Relaxed crystal structures

AgCdF3 (R3c), relaxed in r2SCAN+rVV10:
{"group": "R3c", "cell": {"a": 6.048, "c": 13.746}, "sites": [["Ag", "6a", 0, 0, 0], ["Cd", "6a", 0, 0, 0.2434], ["F", "18b", 0.0575, 0.3504, 0.3142]]}

AgCdF3 (Pnma), relaxed in r2SCAN+rVV10:
{"group": "Pnma", "cell": {"a": 6.037, "b": 8.302, "c": 5.768}, "sites": [["Ag", "4c", 0.0692, 0.25, 0.9756], ["Cd", "4b", 0, 0, 0.5], ["F", "4c", 0.4458, 0.25, 0.1281], ["F", "8d", 0.3056, 0.0665, 0.6884]]}

NaAgCd2F6 (Pmc21), relaxed in r2SCAN+rVV10:
{"group": "Pmc2_1", "cell": {"a": 8.268, "b": 5.677, "c": 5.973}, "sites": [["Ag", "2a", 0, 0.7234, 0.0692], ["Na", "2b", 0.5, 0.7666, 0.929], ["Cd", "4c", 0.2555, 0.2497, -0.0102], ["F", "2a", 0, 0.8709, 0.4433], ["F", "2b", 0.5, 0.6047, 0.5711], ["F", "4c", 0.1909, 0.4232, 0.3104], ["F", "4c", 0.3297, 0.0626, 0.6845]]}

AgCdInS3 (Cc), relaxed in r2SCAN+rVV10:
{"group": "Cc", "cell": {"a": 7.073, "b": 12.433, "c": 7.051, "beta": 108.23}, "sites": [["Ag", "4a", 0, 0.0848, 0], ["In", "4a", 0.0171, 0.4174, 0.0046], ["Cd", "4a", -0.0001, 0.7517, -0.0064], ["S", "4a", 0.383, 0.0798, 0.1301], ["S", "4a", 0.378, 0.416, 0.1219], ["S", "4a", 0.3775, 0.757, 0.1169]]}
